Relaxed structures from a DFT study of the intrinsic stacking fault on (111) in a random zinc-blende ZnSe0.25S0.75 alloy

They can include metastable forms and reference structures, such as a clean host or a free molecule. Learned potentials proposed many of the starting structures, and made any amorphous part.

The alloy (54 S, 18 Se and 72 Zn atoms), relaxed in r2SCAN:
144
Lattice="11.5774 -6.6842 0 0 13.3684 0 1.9296 1.114 18.925" pbc="T T T"
Zn 1.959 1.119 0.308
Zn 0.096 4.471 0.335
Zn 3.872 4.479 0.314
Zn 7.627 -2.192 0.374
Zn 9.645 1.029 0.406
Zn 5.771 1.135 0.401
Zn 9.73 7.732 0.448
Zn 1.936 7.81 0.41
Zn 5.707 7.86 0.414
Zn 0.077 11.153 0.442
Zn 3.851 11.163 0.396
Zn 7.643 4.415 0.467
S 7.665 -2.223 2.702
S 5.818 1.112 2.746
S 9.627 1.137 2.749
S 3.857 11.121 2.741
Se 11.572 -2.223 2.765
Se 1.946 1.072 2.753
S 11.575 4.435 2.782
Se 3.894 4.481 2.751
S 7.735 4.458 2.797
S 1.927 7.839 2.759
S 5.773 7.83 2.753
S 9.637 7.753 2.778
Zn 5.766 -1.115 3.48
Zn 9.543 -1.078 3.465
Zn 11.563 2.218 3.537
Zn 7.72 8.929 3.45
Zn 11.521 -4.514 3.603
Zn 3.934 2.196 3.607
Zn 7.712 2.24 3.553
Zn 9.661 5.547 3.575
Zn 5.872 5.632 3.571
Zn 1.94 5.662 3.609
Zn 3.856 8.923 3.55
Zn 1.935 12.151 3.59
S 11.602 -4.506 5.934
Se 5.753 -1.096 5.922
Se 9.648 -1.099 5.894
S 3.866 2.242 5.945
S 11.587 2.246 5.89
S 7.702 2.283 5.904
S 9.657 5.545 5.931
S 1.964 5.595 5.943
S 5.802 5.559 5.911
S 3.817 8.901 5.898
Se 7.737 8.884 5.897
S 1.911 12.226 5.935
Zn 11.646 -2.275 6.641
Zn 1.954 1.089 6.682
Zn 5.805 1.197 6.747
Zn 9.638 1.21 6.654
Zn 11.568 4.443 6.707
Zn 3.882 4.468 6.686
Zn 7.721 4.48 6.728
Zn 1.905 7.814 6.71
Zn 5.714 7.763 6.659
Zn 3.79 11.087 6.744
Zn 7.709 -2.234 6.813
Zn 9.715 7.739 6.756
S 1.938 1.1 9.029
S 3.892 4.442 9.036
Se 11.589 -2.257 9.077
S 7.687 -2.24 9.141
S 5.791 1.11 9.085
Se 9.63 1.147 9.088
S 7.717 4.457 9.085
S 11.57 4.478 9.055
S 1.936 7.849 9.058
Se 5.781 7.789 9.093
S 9.661 7.761 9.101
S 3.855 11.146 9.085
Zn 3.852 2.217 9.771
Zn 2.016 5.624 9.784
Zn 1.929 12.264 9.777
Zn 11.596 -4.555 9.882
Zn 5.766 -1.107 9.883
Zn 9.588 -1.14 9.912
Zn 7.643 2.275 9.919
Zn 11.628 2.287 9.875
Zn 5.791 5.496 9.905
Zn 9.641 5.549 9.877
Zn 7.783 8.919 9.905
Zn 3.812 8.957 9.905
S 11.514 -4.476 12.219
S 5.819 -1.131 12.237
S 9.603 -1.116 12.245
Se 3.896 2.217 12.208
S 11.555 2.257 12.207
Se 1.946 5.605 12.21
S 5.821 5.57 12.249
S 9.622 5.564 12.226
S 3.894 8.91 12.24
S 7.72 8.905 12.245
Se 1.92 12.249 12.213
S 7.724 2.233 12.257
Zn 11.498 0.051 12.945
Zn 9.621 -3.331 13.006
Zn 7.707 0.012 13.032
Zn 1.857 3.29 12.963
Zn 9.64 3.354 13.006
Zn 7.724 6.689 13.012
Zn 11.504 6.702 13.033
Zn 1.939 9.939 12.979
Zn 5.807 10.03 13.017
Zn 3.931 -0.055 13.082
Zn 5.857 3.385 13.07
Zn 3.944 6.716 13.057
S 9.585 -3.358 15.344
S 3.897 -0.01 15.421
S 7.697 0.008 15.381
Se 11.547 0.022 15.381
Se 1.939 3.301 15.386
S 5.828 3.343 15.402
S 9.604 3.358 15.355
S 3.923 6.694 15.398
S 7.705 6.683 15.362
S 11.546 6.688 15.366
Se 1.953 10.032 15.399
S 5.813 10.032 15.371
Zn 11.485 -2.288 16.13
Zn 11.495 4.48 16.118
Zn 9.622 7.797 16.1
Zn 7.707 -2.211 16.157
Zn 1.926 1.002 16.191
Zn 5.801 1.126 16.177
Zn 9.564 1.172 16.2
Zn 3.936 4.484 16.153
Zn 7.725 4.482 16.167
Zn 2.005 7.75 16.227
Zn 5.82 7.83 16.171
Zn 3.95 11.167 16.215
S 7.671 -2.204 18.507
S 1.975 1.08 18.534
S 5.811 1.115 18.52
S 9.609 1.134 18.54
S 7.703 4.446 18.514
Se 11.579 4.447 18.549
S 3.907 4.454 18.486
S 5.77 7.824 18.515
Se 9.618 7.803 18.538
Se 11.569 -2.232 18.55
S 1.964 7.801 18.559
S 3.892 11.14 18.558

The alloy (54 S, 18 Se and 72 Zn atoms), relaxed in r2SCAN:
144
Lattice="11.5774 -6.6842 0 0 13.3684 0 -1.9296 1.114 18.9247" pbc="T T T"
Zn 1.956 1.119 0.307
Zn 0.094 4.469 0.333
Zn 3.873 4.482 0.31
Zn 3.847 -2.208 0.389
Zn 7.632 -2.191 0.382
Zn 9.643 1.026 0.4
Zn 5.77 1.139 0.398
Zn 1.935 7.809 0.42
Zn 5.705 7.858 0.408
Zn 0.075 11.151 0.44
Zn 7.638 4.419 0.475
Zn 9.734 7.733 0.453
S 7.675 -2.221 2.711
S 5.819 1.12 2.742
S 9.628 1.135 2.742
Se 3.899 4.488 2.746
S 5.77 7.825 2.746
S 3.851 11.114 2.732
Se 1.941 1.071 2.752
Se -0.007 4.457 2.762
S 7.728 4.465 2.808
S 1.929 7.838 2.771
S 9.646 7.756 2.784
S -0.001 11.118 2.78
Zn 7.713 -4.449 3.437
Zn 5.758 -1.115 3.451
Zn 9.557 -1.07 3.482
Zn 7.722 2.24 3.55
Zn -0.021 8.902 3.537
Zn -0.049 2.177 3.624
Zn 3.926 2.203 3.593
Zn 9.665 5.546 3.572
Zn 5.865 5.64 3.597
Zn 1.939 5.65 3.602
Zn 3.866 8.922 3.56
Zn 1.936 12.151 3.588
Se 5.725 -1.096 5.884
Se 9.679 -1.078 5.918
S 3.847 2.256 5.928
S 7.723 2.281 5.901
S 9.667 5.541 5.925
S 1.963 5.573 5.933
S 5.783 5.567 5.944
S 0.001 8.933 5.888
S 3.835 8.898 5.912
Se 7.712 8.858 5.879
S 1.914 12.23 5.934
S 0.038 2.193 5.96
Zn 1.904 7.797 6.643
Zn 7.699 -2.233 6.701
Zn 1.969 1.08 6.708
Zn 5.793 1.207 6.666
Zn 9.647 1.226 6.729
Zn 0.086 4.417 6.713
Zn 3.867 4.461 6.725
Zn 7.717 4.485 6.707
Zn 9.711 7.746 6.718
Zn 0.005 11.126 6.71
Zn 5.71 7.761 6.752
Zn 3.78 11.084 6.759
Se 7.718 -2.251 9.118
S 1.935 1.089 9.061
Se 5.78 1.142 9.096
S 9.661 1.182 9.071
S 0.04 4.432 9.055
S 3.859 4.449 9.085
S 7.713 4.487 9.056
Se 1.926 7.791 9.082
S 5.775 7.768 9.097
S 9.655 7.783 9.053
S 3.819 11.119 9.103
S 0.005 11.155 9.062
Zn 9.74 -1.052 9.78
Zn 0.006 2.202 9.775
Zn 9.656 5.574 9.78
Zn 5.704 -1.145 9.917
Zn 3.781 2.263 9.906
Zn 7.77 2.296 9.881
Zn 1.94 5.498 9.905
Zn 5.777 5.553 9.874
Zn 7.72 8.806 9.879
Zn 3.911 8.928 9.917
Zn -0.034 8.971 9.899
Zn 1.912 12.253 9.882
S 1.961 -1.133 12.233
S 5.733 -1.117 12.249
Se 9.666 -1.078 12.209
Se 0.043 2.212 12.209
S 3.86 2.231 12.249
S 7.693 2.257 12.211
S 1.964 5.575 12.248
S 5.763 5.565 12.223
Se 9.642 5.557 12.215
S 0.039 8.914 12.236
S 7.652 8.886 12.22
S 3.859 8.91 12.251
Zn 7.635 0.047 12.94
Zn 9.576 -3.396 12.954
Zn 3.843 0.016 13.036
Zn 9.657 3.249 12.981
Zn 5.776 3.354 13.002
Zn 3.867 6.692 13.012
Zn 7.647 6.697 13.033
Zn 1.947 10.032 13.023
Zn 5.763 10.036 13.009
Zn 2 3.389 13.068
Zn 0.085 6.719 13.055
Zn 0.073 13.309 13.083
S 5.728 10.01 15.347
Se 9.661 -3.385 15.379
S 0.04 -0.012 15.421
S 3.837 0.01 15.384
Se 7.688 0.02 15.378
S 1.971 3.345 15.401
Se 9.671 3.345 15.401
S 5.743 3.357 15.352
S 0.065 6.696 15.397
S 3.849 6.686 15.362
S 7.689 6.685 15.367
S 1.956 10.035 15.374
Zn 7.631 -2.289 16.128
Zn 7.634 4.478 16.119
Zn 5.768 7.797 16.103
Zn 3.852 -2.21 16.16
Zn 1.941 1.129 16.178
Zn 9.724 1.063 16.228
Zn 5.706 1.171 16.198
Zn 0.077 4.485 16.151
Zn 3.868 4.484 16.166
Zn 9.646 7.686 16.189
Zn 1.962 7.831 16.169
Zn 0.089 11.165 16.216
S 3.815 -2.201 18.51
Se 7.709 -2.235 18.548
S 1.951 1.116 18.521
S 5.747 1.132 18.539
S 3.844 4.449 18.512
S 0.048 4.454 18.485
S 1.907 7.826 18.513
Se 5.762 7.805 18.541
S -1.885 14.447 18.531
S 9.683 1.115 18.561
Se 7.715 4.447 18.552
S 0.029 11.137 18.557

The alloy (54 S, 18 Se and 72 Zn atoms), relaxed in r2SCAN:
144
Lattice="11.5774 -6.6842 0 0 13.3684 0 0 -2.2281 18.9241" pbc="T T T"
Zn 1.958 1.118 0.306
Zn 0.094 4.47 0.327
Zn 3.872 4.479 0.318
Zn 3.85 -2.21 0.397
Zn 7.63 -2.189 0.381
Zn 9.644 1.029 0.409
Zn 5.774 1.137 0.395
Zn 1.934 7.81 0.418
Zn 5.703 7.858 0.405
Zn 0.078 11.146 0.442
Zn 9.734 -5.635 0.452
Zn 7.638 4.411 0.47
S 3.856 -2.255 2.742
S 7.67 -2.216 2.71
Se 1.943 1.071 2.75
S 5.825 1.118 2.738
S 5.766 7.829 2.742
S 9.644 -5.61 2.782
Se 11.57 -2.221 2.755
S 9.626 1.14 2.754
Se 3.896 4.487 2.757
S 7.727 4.452 2.801
S 1.928 7.843 2.769
S 0.002 11.109 2.782
Zn 7.708 -4.444 3.43
Zn 5.759 -1.107 3.466
Zn 9.555 -1.07 3.476
Zn 9.661 5.54 3.548
Zn 11.532 -4.5 3.613
Zn 1.936 -1.218 3.586
Zn 3.937 2.192 3.59
Zn 7.716 2.235 3.572
Zn 11.559 2.211 3.557
Zn 5.875 5.643 3.582
Zn 1.931 5.661 3.603
Zn 3.861 8.917 3.57
Se 7.704 -4.502 5.871
S 1.914 -1.139 5.93
Se 5.731 -1.079 5.902
Se 9.674 -1.084 5.909
S 0.048 2.207 5.947
S 3.875 2.236 5.923
S 7.709 2.272 5.93
S 9.657 5.531 5.895
S 1.952 5.591 5.933
S 5.807 5.577 5.924
S 0.003 8.917 5.913
S 3.824 8.887 5.924
Zn 3.876 4.463 6.627
Zn 9.715 -5.63 6.654
Zn 3.788 -2.288 6.743
Zn 7.702 -2.233 6.709
Zn 1.975 1.09 6.688
Zn 9.636 1.209 6.735
Zn 0.079 4.428 6.722
Zn 11.568 4.446 6.684
Zn 7.723 4.481 6.722
Zn 1.908 7.795 6.72
Zn 5.795 1.202 6.769
Zn 5.712 7.762 6.755
S 1.969 1.091 9.037
S 11.572 4.448 9.029
Se 9.657 -5.598 9.084
S 3.841 -2.257 9.082
Se 7.699 -2.214 9.128
S 5.792 1.121 9.113
S 9.641 1.155 9.076
Se 3.869 4.448 9.073
S 7.722 4.436 9.078
S 0.026 4.496 9.068
S 1.927 7.815 9.069
S 5.743 7.785 9.101
Zn 1.915 -1.132 9.774
Zn 0.093 2.272 9.79
Zn 0.007 8.932 9.783
Zn 7.642 -4.505 9.918
Zn 5.698 -1.078 9.907
Zn 9.709 -1.055 9.861
Zn 3.861 2.162 9.908
Zn 7.712 2.23 9.886
Zn 9.654 5.473 9.884
Zn 1.901 5.621 9.889
Zn 5.852 5.588 9.903
Zn 3.836 8.907 9.894
S 7.668 -4.467 12.249
Se 1.966 -1.128 12.209
S 9.626 -1.084 12.199
S 7.693 2.23 12.231
Se 11.573 2.222 12.217
Se 0.016 2.258 12.215
S 9.582 5.546 12.221
S 1.969 5.57 12.229
S 5.791 5.567 12.241
S 3.892 8.89 12.241
S 5.788 -1.11 12.251
S 3.888 2.233 12.251
Zn 9.564 -3.292 12.936
Zn 11.504 -6.741 12.965
Zn 5.777 -3.328 13.033
Zn 7.709 0.012 12.995
Zn 5.792 3.352 13.012
Zn 9.578 3.358 13.038
Zn 0.012 6.593 12.973
Zn 3.877 6.684 13.021
Zn 7.691 6.69 13.013
Zn 3.927 0.046 13.068
Zn 2.011 3.378 13.055
Zn 2.005 9.97 13.086
S 7.673 0.017 15.347
S 7.656 6.667 15.349
S 5.769 -3.332 15.383
Se 9.617 -3.32 15.375
Se 0.011 -0.042 15.387
S 3.899 0.002 15.401
S 5.775 3.346 15.362
S 9.618 3.346 15.37
S 1.991 3.355 15.397
Se 0.024 6.69 15.395
S 3.885 6.69 15.373
S 1.97 10.016 15.423
Zn 9.557 -5.628 16.127
Zn 9.565 1.136 16.116
Zn 7.695 4.454 16.106
Zn 3.872 -2.214 16.179
Zn 7.637 -2.168 16.197
Zn 2.007 1.144 16.152
Zn 5.796 1.142 16.162
Zn 11.576 4.343 16.194
Zn 0.074 4.41 16.227
Zn 3.888 4.488 16.171
Zn 2.02 7.824 16.214
Zn 5.779 7.818 16.159
Se 9.637 -5.576 18.547
S 3.883 -2.229 18.523
S 7.681 -2.209 18.537
S 1.978 1.111 18.485
S 5.77 1.105 18.509
Se 9.647 1.103 18.548
S 3.835 4.481 18.514
Se 7.691 4.46 18.544
S 5.745 7.825 18.509
S 0.045 11.102 18.535
S 0.033 4.459 18.56
S 1.962 7.795 18.556

The alloy (54 S, 18 Se and 72 Zn atoms), relaxed in r2SCAN:
144
Lattice="11.5774 -6.6842 0 0 13.3684 0 -1.9296 1.114 18.9244" pbc="T T T"
Zn 1.961 1.119 0.308
Zn 0.096 4.467 0.322
Zn 3.87 4.476 0.32
Zn 3.849 -2.208 0.388
Zn 7.63 -2.192 0.382
Zn 9.646 1.03 0.402
Zn 5.771 1.138 0.403
Zn 1.933 7.806 0.419
Zn 5.704 7.858 0.405
Zn 7.644 4.418 0.463
Zn 9.731 7.734 0.456
Zn 0.076 11.15 0.451
S 7.67 -2.219 2.712
S 5.818 1.118 2.748
S 9.633 1.144 2.745
Se -0.006 4.458 2.75
S 5.764 7.824 2.743
S 3.851 11.117 2.73
Se 1.948 1.073 2.752
Se 3.893 4.48 2.758
S 7.735 4.461 2.793
S 1.927 7.838 2.769
S 9.638 7.758 2.788
S 0 11.116 2.792
Zn 7.703 -4.447 3.435
Zn 5.754 -1.114 3.459
Zn 9.559 -1.067 3.457
Zn 7.72 2.243 3.543
Zn -0.047 2.177 3.602
Zn 3.932 2.195 3.611
Zn 9.661 5.547 3.568
Zn 5.874 5.631 3.57
Zn 1.93 5.655 3.6
Zn -0.012 8.899 3.552
Zn 3.86 8.925 3.552
Zn 1.938 12.155 3.583
Se 5.728 -1.101 5.892
Se 9.678 -1.081 5.883
S 0.049 2.192 5.929
S 3.866 2.243 5.948
S 7.718 2.29 5.889
S 9.663 5.54 5.917
S 1.955 5.578 5.926
S 5.799 5.556 5.907
S 0.015 8.931 5.906
S 3.818 8.906 5.898
Se 7.693 8.87 5.875
S 1.918 12.231 5.922
Zn 3.884 6.685 6.637
Zn 9.706 -3.389 6.653
Zn 7.698 0.093 6.657
Zn 9.665 3.326 6.699
Zn 1.947 3.36 6.695
Zn 5.788 3.352 6.712
Zn 7.726 6.588 6.724
Zn 0.091 6.741 6.719
Zn 1.924 10.028 6.72
Zn 0.003 13.337 6.681
Zn 3.762 0.046 6.752
Zn 5.708 9.986 6.756
S 0.029 13.327 9.023
Se 9.652 -3.385 9.075
S 3.807 0.018 9.098
Se 7.683 0.035 9.078
S 1.96 3.337 9.052
S 9.673 3.341 9.052
S 5.783 3.351 9.066
S 0.05 6.716 9.062
Se 3.868 6.687 9.078
S 7.723 6.651 9.067
S 1.918 10.048 9.074
S 5.741 10.024 9.097
Zn 9.72 -1.067 9.806
Zn 0.095 2.151 9.8
Zn 9.675 5.575 9.776
Zn 5.695 -1.136 9.878
Zn 3.871 2.24 9.874
Zn 7.721 2.33 9.872
Zn 1.886 5.524 9.898
Zn 5.846 5.532 9.903
Zn 0.016 8.92 9.863
Zn 7.629 8.858 9.872
Zn 3.82 8.974 9.909
Zn 1.914 12.248 9.884
S 5.733 -1.116 12.221
Se 9.655 -1.086 12.233
Se 0.06 2.199 12.233
S 3.888 2.231 12.228
S 7.686 2.266 12.208
S 1.954 5.573 12.245
S 5.771 5.57 12.248
Se 9.65 5.567 12.214
S 0.041 8.899 12.212
S 3.835 8.917 12.248
S 7.632 8.9 12.216
S 1.963 12.229 12.24
Zn 7.625 0.053 12.938
Zn 9.575 -3.41 12.952
Zn 3.849 0.017 13.025
Zn 9.663 3.249 12.959
Zn 5.783 3.359 13.023
Zn 3.858 6.696 13.003
Zn 7.655 6.709 13.035
Zn 1.929 10.028 13.034
Zn 5.743 10.045 13.005
Zn 2.022 3.383 13.058
Zn 0.08 6.714 13.062
Zn 0.082 13.3 13.103
S 5.721 10.014 15.341
Se 9.659 -3.39 15.379
S 0.04 -0.015 15.436
S 3.838 0.011 15.376
Se 7.681 0.022 15.377
S 1.978 3.344 15.393
Se 9.673 3.344 15.384
S 5.743 3.359 15.365
S 0.062 6.695 15.4
S 3.845 6.688 15.357
S 7.693 6.692 15.368
S 1.948 10.032 15.382
Zn 7.627 -2.29 16.122
Zn 0.08 4.48 16.143
Zn 7.642 4.48 16.112
Zn 5.765 7.799 16.096
Zn 3.847 -2.207 16.157
Zn 1.945 1.13 16.176
Zn 9.719 1.066 16.223
Zn 5.703 1.171 16.205
Zn 3.866 4.489 16.17
Zn 9.647 7.687 16.201
Zn 1.96 7.827 16.174
Zn 0.083 11.161 16.224
S 3.815 -2.202 18.507
Se 7.708 -2.235 18.543
S 1.955 1.115 18.519
S 5.749 1.132 18.545
S 3.843 4.448 18.515
Se 7.722 4.448 18.545
S 0.05 4.451 18.478
S 1.907 7.82 18.517
Se 5.762 7.806 18.535
S -1.884 14.446 18.543
S 9.681 1.116 18.555
S 0.028 11.135 18.563

The alloy (54 S, 18 Se and 72 Zn atoms), relaxed in r2SCAN:
144
Lattice="11.5774 -6.6842 0 0 13.3684 0 0 -2.2281 18.9246" pbc="T T T"
Zn 1.961 1.12 0.311
Zn 0.096 4.469 0.324
Zn 3.873 4.479 0.321
Zn 3.848 -2.205 0.386
Zn 7.628 -2.191 0.381
Zn 9.646 1.032 0.399
Zn 5.772 1.138 0.401
Zn 1.931 7.809 0.418
Zn 5.705 7.858 0.405
Zn 9.73 -5.633 0.46
Zn 7.643 4.417 0.462
Zn 0.076 11.147 0.451
S 3.851 -2.249 2.73
S 7.669 -2.223 2.711
S 5.819 1.116 2.746
S 9.631 1.142 2.741
S 5.769 7.821 2.743
S 9.639 -5.61 2.791
Se 11.572 -2.227 2.752
Se 1.948 1.076 2.754
Se 3.896 4.484 2.76
S 7.734 4.458 2.792
S 1.927 7.838 2.769
S -0.001 11.112 2.792
Zn 7.704 -4.449 3.443
Zn 5.757 -1.116 3.459
Zn 9.557 -1.069 3.454
Zn 7.719 2.239 3.544
Zn 3.864 8.925 3.541
Zn 11.529 -4.507 3.607
Zn 1.935 -1.21 3.582
Zn 3.934 2.198 3.606
Zn 11.562 2.211 3.553
Zn 9.66 5.545 3.563
Zn 5.878 5.631 3.577
Zn 1.93 5.656 3.6
Se 7.694 -4.499 5.885
S 1.913 -1.129 5.922
Se 5.739 -1.102 5.892
Se 9.672 -1.08 5.88
S 0.043 2.194 5.934
S 3.87 2.249 5.941
S 7.716 2.285 5.891
S 9.657 5.543 5.911
S 1.953 5.581 5.928
S 5.804 5.556 5.915
S 0.005 8.926 5.908
S 3.83 8.903 5.884
Zn 3.885 6.686 6.633
Zn 11.566 -6.715 6.686
Zn 9.702 -3.38 6.662
Zn 3.773 0.051 6.734
Zn 7.703 0.094 6.675
Zn 9.655 3.336 6.696
Zn 1.947 3.359 6.688
Zn 5.791 3.351 6.718
Zn 7.729 6.588 6.741
Zn 0.082 6.731 6.725
Zn 1.931 10.021 6.681
Zn 5.709 -3.38 6.762
S 11.576 -6.726 9.03
S 1.965 3.326 9.042
S 9.651 3.362 9.048
S 1.933 10.029 9.024
Se 9.644 -3.366 9.085
S 5.74 -3.341 9.104
S 3.835 0.021 9.076
Se 7.692 0.04 9.101
S 5.793 3.347 9.074
S 0.032 6.696 9.07
Se 3.868 6.689 9.074
S 7.725 6.653 9.087
Zn 1.924 -1.129 9.773
Zn 0.088 2.161 9.789
Zn 0.009 8.933 9.778
Zn 7.628 -4.504 9.879
Zn 5.708 -1.136 9.899
Zn 9.706 -1.065 9.887
Zn 3.877 2.235 9.871
Zn 7.726 2.33 9.908
Zn 1.891 5.514 9.881
Zn 5.842 5.529 9.902
Zn 9.659 5.569 9.85
Zn 3.822 8.975 9.919
S 7.659 -4.463 12.223
Se 1.972 -1.135 12.213
S 5.799 -1.118 12.246
S 9.623 -1.092 12.22
Se 0.016 2.236 12.219
S 3.9 2.244 12.227
Se 11.573 2.222 12.215
S 1.964 5.542 12.225
S 5.784 5.561 12.243
S 9.585 5.569 12.199
S 7.697 2.255 12.252
S 3.883 8.898 12.263
Zn 9.562 -3.308 12.935
Zn 11.509 -6.752 12.981
Zn 5.778 -3.329 13.042
Zn 7.71 0.023 12.994
Zn 3.935 0.051 13.046
Zn 5.789 3.358 13.032
Zn 9.588 3.382 13.034
Zn 0.015 6.587 12.969
Zn 3.866 6.678 13.011
Zn 7.687 6.697 12.999
Zn 2.014 3.357 13.058
Zn 1.997 9.971 13.105
S 7.673 0.019 15.347
S 7.654 6.668 15.337
S 5.771 -3.333 15.387
Se 9.615 -3.326 15.374
Se 0.012 -0.049 15.399
S 3.903 0.004 15.385
S 1.992 3.347 15.397
S 5.772 3.345 15.375
S 9.623 3.353 15.367
Se 0.027 6.688 15.391
S 3.881 6.687 15.368
S 1.968 10.016 15.437
Zn 9.554 -5.633 16.129
Zn 9.568 1.14 16.107
Zn 7.697 4.458 16.1
Zn 3.874 -2.209 16.173
Zn 7.639 -2.167 16.198
Zn 2.012 1.138 16.151
Zn 5.796 1.139 16.166
Zn 11.575 4.341 16.21
Zn 0.073 4.405 16.22
Zn 3.884 4.488 16.175
Zn 2.019 7.82 16.218
Zn 5.777 7.813 16.155
Se 9.636 -5.576 18.548
S 3.883 -2.224 18.518
S 7.68 -2.208 18.54
S 1.981 1.111 18.484
S 5.772 1.105 18.513
Se 9.65 1.107 18.541
S 3.835 4.481 18.518
Se 7.692 4.465 18.538
S 5.743 7.824 18.506
S 0.045 11.104 18.55
S 0.033 4.458 18.553
S 1.959 7.795 18.559

The alloy (54 S, 18 Se and 72 Zn atoms), relaxed in r2SCAN:
144
Lattice="11.5774 -6.6842 0 0 13.3684 0 1.9296 1.114 18.925" pbc="T T T"
Zn 1.96 1.119 0.308
Zn 0.094 4.467 0.323
Zn 3.871 4.479 0.323
Zn 7.629 -2.194 0.38
Zn 9.646 1.028 0.4
Zn 5.77 1.138 0.403
Zn 1.934 7.809 0.421
Zn 5.704 7.86 0.401
Zn 3.848 11.162 0.384
Zn 7.643 4.417 0.462
Zn 9.729 7.733 0.457
Zn 0.077 11.148 0.453
S 7.672 -2.224 2.709
S 5.82 1.119 2.747
S 9.634 1.139 2.743
S 5.768 7.827 2.741
S 3.85 11.123 2.728
Se 11.572 -2.228 2.751
Se 1.948 1.076 2.753
S 11.576 4.43 2.793
Se 3.895 4.487 2.761
S 7.738 4.458 2.792
S 1.928 7.84 2.771
S 9.636 7.755 2.788
Zn 7.705 8.92 3.446
Zn 5.76 -1.115 3.453
Zn 9.558 -1.071 3.458
Zn 7.724 2.239 3.544
Zn 3.863 8.93 3.544
Zn 11.525 -4.509 3.6
Zn 3.933 2.2 3.606
Zn 11.562 2.214 3.553
Zn 9.661 5.545 3.57
Zn 5.882 5.635 3.567
Zn 1.928 5.657 3.603
Zn 1.933 12.158 3.586
S 11.611 -4.495 5.926
Se 5.744 -1.106 5.884
Se 9.668 -1.087 5.884
S 3.867 2.249 5.941
S 11.581 2.247 5.907
S 7.725 2.283 5.891
S 9.659 5.542 5.92
S 1.947 5.581 5.931
S 5.811 5.56 5.902
S 3.826 8.91 5.887
Se 7.699 8.868 5.89
S 1.903 12.234 5.926
Zn 3.891 6.687 6.612
Zn 9.706 -3.383 6.678
Zn 3.773 0.039 6.712
Zn 7.703 0.093 6.679
Zn 11.648 0.057 6.72
Zn 1.931 3.35 6.679
Zn 9.659 3.338 6.712
Zn 5.8 3.356 6.697
Zn 7.733 6.588 6.749
Zn 11.563 6.66 6.699
Zn 1.923 10.018 6.701
Zn 5.713 9.987 6.762
S 3.837 -0.004 9.048
S 1.933 3.306 9.031
S 5.808 3.355 9.049
Se 3.884 6.685 9.047
S 11.572 6.66 9.047
Se 9.651 -3.365 9.105
Se 7.69 0.039 9.106
S 11.585 0.035 9.062
S 9.657 3.369 9.068
S 7.736 6.654 9.096
S 1.919 10.025 9.051
S 5.753 10.025 9.104
Zn 3.884 2.226 9.77
Zn 11.573 2.25 9.844
Zn 1.881 5.522 9.785
Zn 1.919 12.252 9.774
Zn 11.646 -4.525 9.876
Zn 5.707 -1.139 9.904
Zn 9.701 -1.065 9.904
Zn 7.727 2.329 9.908
Zn 5.85 5.529 9.902
Zn 9.667 5.576 9.877
Zn 7.636 8.863 9.897
Zn 3.832 8.966 9.895
S 11.527 -4.475 12.217
S 9.616 -1.105 12.24
Se 3.911 2.213 12.211
S 11.54 2.247 12.188
Se 1.92 5.58 12.216
S 5.831 5.578 12.247
S 9.629 5.578 12.23
S 3.891 8.904 12.234
S 7.692 8.901 12.242
Se 1.926 12.243 12.213
S 5.813 -1.141 12.254
S 7.744 2.25 12.251
Zn 9.616 -3.333 12.972
Zn 7.711 0.022 13.013
Zn 11.497 0.053 12.971
Zn 1.867 3.275 12.985
Zn 9.652 3.367 13.015
Zn 3.932 6.703 13.034
Zn 7.726 6.694 13.025
Zn 11.515 6.705 13.034
Zn 1.927 9.928 12.962
Zn 5.791 10.023 13.04
Zn 3.93 -0.057 13.094
Zn 5.87 3.391 13.064
S 9.582 -3.358 15.321
S 3.898 -0.011 15.429
S 7.7 0.012 15.369
Se 11.548 0.023 15.398
Se 1.945 3.296 15.401
S 5.834 3.345 15.397
S 9.608 3.362 15.36
S 3.92 6.691 15.383
S 7.707 6.686 15.37
S 11.551 6.691 15.368
Se 1.952 10.028 15.386
S 5.81 10.03 15.385
Zn 11.48 -2.294 16.122
Zn 11.501 4.482 16.118
Zn 9.627 7.804 16.097
Zn 7.712 -2.208 16.15
Zn 1.928 0.998 16.205
Zn 5.805 1.128 16.173
Zn 9.56 1.174 16.203
Zn 3.943 4.486 16.152
Zn 7.727 4.484 16.17
Zn 2.012 7.751 16.228
Zn 5.814 7.824 16.171
Zn 3.942 11.164 16.217
S 7.674 -2.201 18.501
Se 11.564 -2.238 18.544
S 1.974 1.076 18.546
S 5.813 1.116 18.517
S 9.607 1.132 18.544
S 7.7 4.448 18.516
Se 11.581 4.447 18.548
S 3.91 4.453 18.485
S 5.764 7.821 18.516
Se 9.62 7.807 18.535
S 1.966 7.8 18.558
S 3.886 11.136 18.559
